Relaxed structures from a DFT study of cyclo[C(CC)CHCHC(CH2)CHCH] adsorbed on Ru(0001)

They can include metastable forms and reference structures, such as a clean host or a free molecule. Learned potentials proposed many of the starting structures, and made any amorphous part.

A slab (C9H6Ru64), relaxed in rev-vdW-DF2 with the first 32 atoms held:
79
Lattice="10.8425 0 0 -5.4212 9.3898 0 0 0 22.5" pbc="T T F"
Ru 0 1.565 6
Ru 2.711 1.565 6
Ru 5.421 1.565 6
Ru 8.132 1.565 6
Ru -1.355 3.912 6
Ru 1.355 3.912 6
Ru 4.066 3.912 6
Ru 6.777 3.912 6
Ru -2.711 6.26 6
Ru 0 6.26 6
Ru 2.711 6.26 6
Ru 5.421 6.26 6
Ru -4.066 8.607 6
Ru -1.355 8.607 6
Ru 1.355 8.607 6
Ru 4.066 8.607 6
Ru 1.355 0.783 8.138
Ru 4.066 0.783 8.138
Ru 6.777 0.783 8.138
Ru 9.487 0.783 8.138
Ru 0 3.13 8.138
Ru 2.711 3.13 8.138
Ru 5.421 3.13 8.138
Ru 8.132 3.13 8.138
Ru -1.355 5.477 8.138
Ru 1.355 5.477 8.138
Ru 4.066 5.477 8.138
Ru 6.777 5.477 8.138
Ru -2.711 7.825 8.138
Ru 0 7.825 8.138
Ru 2.711 7.825 8.138
Ru 5.421 7.825 8.138
Ru 8.14 1.555 10.249
Ru -1.339 3.923 10.238
Ru 6.794 3.912 10.237
Ru 5.435 1.541 10.278
Ru -0.002 1.55 10.271
Ru 2.709 1.561 10.275
Ru 1.37 3.91 10.272
Ru 4.073 3.907 10.262
Ru -2.708 6.26 10.27
Ru 0.008 6.255 10.28
Ru 2.712 6.25 10.268
Ru 5.44 6.265 10.268
Ru -4.069 8.602 10.252
Ru -1.349 8.607 10.28
Ru 1.36 8.6 10.28
Ru 4.079 8.61 10.287
Ru 1.32 0.775 12.325
Ru 4.023 0.75 12.332
Ru 2.672 3.089 12.316
Ru 0.032 3.156 12.316
Ru 8.164 3.178 12.296
Ru 4.05 5.424 12.348
Ru -1.324 5.464 12.31
Ru 1.332 5.474 12.322
Ru -2.695 7.846 12.312
Ru -0.013 7.829 12.335
Ru 2.7 7.803 12.334
Ru 6.673 0.731 12.444
Ru 9.492 0.801 12.436
Ru 5.392 3.114 12.381
Ru 5.337 7.843 12.399
Ru 6.858 5.521 12.454
C 8.148 1.607 13.699
C 6.941 2.205 13.994
C 6.284 3.43 14.418
C 4.531 7.457 14.427
C 4.85 3.573 14.508
C 7.104 4.652 14.513
C 4.237 4.912 14.523
C 5.057 6.094 14.482
C 6.502 5.936 14.578
H 3.443 7.536 14.628
H 4.255 2.733 14.876
H 8.135 4.528 14.853
H 3.232 5.002 14.943
H -3.767 6.785 14.957
H 5.079 8.214 15.005

A slab (C9H6Ru64), relaxed in rev-vdW-DF2 with the first 32 atoms held:
79
Lattice="10.8425 0 0 -5.4212 9.3898 0 0 0 22.5" pbc="T T F"
Ru 0 1.565 6
Ru 2.711 1.565 6
Ru 5.421 1.565 6
Ru 8.132 1.565 6
Ru -1.355 3.912 6
Ru 1.355 3.912 6
Ru 4.066 3.912 6
Ru 6.777 3.912 6
Ru -2.711 6.26 6
Ru 0 6.26 6
Ru 2.711 6.26 6
Ru 5.421 6.26 6
Ru -4.066 8.607 6
Ru -1.355 8.607 6
Ru 1.355 8.607 6
Ru 4.066 8.607 6
Ru 1.355 0.783 8.138
Ru 4.066 0.783 8.138
Ru 6.777 0.783 8.138
Ru 9.487 0.783 8.138
Ru 0 3.13 8.138
Ru 2.711 3.13 8.138
Ru 5.421 3.13 8.138
Ru 8.132 3.13 8.138
Ru -1.355 5.477 8.138
Ru 1.355 5.477 8.138
Ru 4.066 5.477 8.138
Ru 6.777 5.477 8.138
Ru -2.711 7.825 8.138
Ru 0 7.825 8.138
Ru 2.711 7.825 8.138
Ru 5.421 7.825 8.138
Ru 8.124 1.546 10.246
Ru 6.786 3.903 10.249
Ru -2.686 6.265 10.245
Ru -4.057 8.611 10.235
Ru -1.33 8.619 10.25
Ru 0.013 1.556 10.281
Ru 2.708 1.562 10.274
Ru 5.432 1.575 10.289
Ru -1.343 3.908 10.276
Ru 1.359 3.909 10.272
Ru 4.075 3.905 10.274
Ru -0.011 6.257 10.281
Ru 2.708 6.264 10.284
Ru 5.397 6.268 10.255
Ru 1.362 8.592 10.284
Ru 4.069 8.617 10.257
Ru 4.085 0.805 12.323
Ru 9.474 0.776 12.327
Ru 0.066 3.124 12.329
Ru 2.703 3.111 12.335
Ru 1.345 5.471 12.329
Ru 4.004 5.484 12.33
Ru 6.736 5.507 12.299
Ru -2.652 7.845 12.327
Ru -0.012 7.832 12.323
Ru 2.742 7.81 12.329
Ru 6.758 0.734 12.366
Ru 5.441 3.14 12.392
Ru 8.157 3.081 12.392
Ru -1.394 5.469 12.435
Ru 5.374 7.807 12.393
Ru 1.351 0.815 12.457
C -3.999 8.661 13.756
C -4.058 7.33 13.995
C 7.902 1.724 14.24
C 5.993 5.013 14.432
C 7.079 5.968 14.402
H 7.044 1.036 14.466
C 7.601 3.134 14.452
C 6.194 3.578 14.483
C -2.362 5.5 14.527
C -2.15 4.081 14.558
H 8.837 1.327 14.669
H 4.991 5.404 14.662
H -1.179 3.71 14.9
H -1.648 6.155 15.037
H 5.495 2.989 15.091

A slab (C9H6Ru64), relaxed in rev-vdW-DF2 with the first 32 atoms held:
79
Lattice="10.8425 0 0 -5.4212 9.3898 0 0 0 22.5" pbc="T T F"
Ru 0 1.565 6
Ru 2.711 1.565 6
Ru 5.421 1.565 6
Ru 8.132 1.565 6
Ru -1.355 3.912 6
Ru 1.355 3.912 6
Ru 4.066 3.912 6
Ru 6.777 3.912 6
Ru -2.711 6.26 6
Ru 0 6.26 6
Ru 2.711 6.26 6
Ru 5.421 6.26 6
Ru -4.066 8.607 6
Ru -1.355 8.607 6
Ru 1.355 8.607 6
Ru 4.066 8.607 6
Ru 1.355 0.783 8.138
Ru 4.066 0.783 8.138
Ru 6.777 0.783 8.138
Ru 9.487 0.783 8.138
Ru 0 3.13 8.138
Ru 2.711 3.13 8.138
Ru 5.421 3.13 8.138
Ru 8.132 3.13 8.138
Ru -1.355 5.477 8.138
Ru 1.355 5.477 8.138
Ru 4.066 5.477 8.138
Ru 6.777 5.477 8.138
Ru -2.711 7.825 8.138
Ru 0 7.825 8.138
Ru 2.711 7.825 8.138
Ru 5.421 7.825 8.138
Ru 2.718 6.246 10.244
Ru 1.347 8.606 10.245
Ru 0.006 1.562 10.265
Ru 2.724 1.552 10.278
Ru 5.435 1.569 10.268
Ru 8.146 1.554 10.271
Ru -1.354 3.903 10.26
Ru 1.36 3.911 10.269
Ru 4.066 3.92 10.285
Ru 6.791 3.906 10.269
Ru -2.7 6.257 10.261
Ru 0.002 6.251 10.272
Ru 5.419 6.253 10.3
Ru -4.062 8.606 10.263
Ru -1.348 8.608 10.26
Ru 4.068 8.597 10.255
Ru 1.413 0.786 12.308
Ru 4.069 0.782 12.319
Ru 0.032 3.139 12.314
Ru 2.719 3.082 12.329
Ru 5.397 3.165 12.317
Ru -1.336 5.484 12.322
Ru 6.799 5.491 12.325
Ru -2.696 7.822 12.318
Ru -0.056 7.818 12.317
Ru 5.491 7.823 12.33
Ru 6.757 0.771 12.36
Ru 9.588 0.797 12.425
Ru 8.118 3.15 12.394
Ru 1.258 5.408 12.388
Ru 2.685 7.86 12.397
Ru 4.165 5.452 12.475
C 2.549 5.995 13.678
C 3.542 6.839 14.101
C 3.32 8.239 14.44
C 7.077 0.75 14.538
C 8.165 1.72 14.529
C 1.956 8.726 14.513
C 4.402 9.22 14.467
C 9.532 1.227 14.562
C 7.921 3.132 14.596
H 1.175 8.027 14.825
H 5.396 8.866 14.765
H -0.535 1.913 14.913
H 6.92 3.44 14.915
H 6.134 1.063 14.995
H -2.119 3.75 15.01

A slab (C9H6Ru64), relaxed in rev-vdW-DF2 with the first 32 atoms held:
79
Lattice="10.8425 0 0 -5.4212 9.3898 0 0 0 22.5" pbc="T T F"
Ru 0 1.565 6
Ru 2.711 1.565 6
Ru 5.421 1.565 6
Ru 8.132 1.565 6
Ru -1.355 3.912 6
Ru 1.355 3.912 6
Ru 4.066 3.912 6
Ru 6.777 3.912 6
Ru -2.711 6.26 6
Ru 0 6.26 6
Ru 2.711 6.26 6
Ru 5.421 6.26 6
Ru -4.066 8.607 6
Ru -1.355 8.607 6
Ru 1.355 8.607 6
Ru 4.066 8.607 6
Ru 1.355 0.783 8.138
Ru 4.066 0.783 8.138
Ru 6.777 0.783 8.138
Ru 9.487 0.783 8.138
Ru 0 3.13 8.138
Ru 2.711 3.13 8.138
Ru 5.421 3.13 8.138
Ru 8.132 3.13 8.138
Ru -1.355 5.477 8.138
Ru 1.355 5.477 8.138
Ru 4.066 5.477 8.138
Ru 6.777 5.477 8.138
Ru -2.711 7.825 8.138
Ru 0 7.825 8.138
Ru 2.711 7.825 8.138
Ru 5.421 7.825 8.138
Ru -1.348 3.891 10.235
Ru 0.002 1.569 10.28
Ru 2.722 1.557 10.269
Ru 5.421 1.557 10.269
Ru 8.137 1.572 10.28
Ru 1.359 3.906 10.291
Ru 4.073 3.905 10.264
Ru 6.786 3.905 10.293
Ru -2.708 6.267 10.255
Ru 0.007 6.269 10.255
Ru 2.713 6.26 10.256
Ru 5.429 6.26 10.257
Ru -4.058 8.605 10.264
Ru -1.35 8.6 10.281
Ru 1.357 8.609 10.263
Ru 4.072 8.589 10.272
Ru 9.489 0.734 12.323
Ru 1.313 0.787 12.313
Ru 6.821 0.793 12.316
Ru 2.685 3.145 12.324
Ru 5.451 3.15 12.326
Ru -1.355 5.513 12.329
Ru 1.419 5.498 12.313
Ru 4.063 5.468 12.32
Ru 6.723 5.492 12.316
Ru 2.742 7.814 12.315
Ru 5.391 7.819 12.317
Ru 4.07 0.857 12.43
Ru 0.055 3.091 12.4
Ru 8.084 3.087 12.405
Ru -2.787 7.846 12.447
Ru 0.079 7.844 12.448
C -1.339 3.85 13.711
C -1.402 5.005 14.363
C -1.384 6.412 14.451
C -2.634 7.178 14.549
C -0.116 7.157 14.545
C -2.614 8.604 14.542
C -0.112 8.584 14.549
C -1.357 9.351 14.515
C 4.074 1.385 14.596
H 3.157 1.89 14.913
H 4.997 1.878 14.916
H -3.52 6.649 14.909
H 0.759 6.612 14.907
H -3.501 9.139 14.897
H 0.781 9.101 14.912
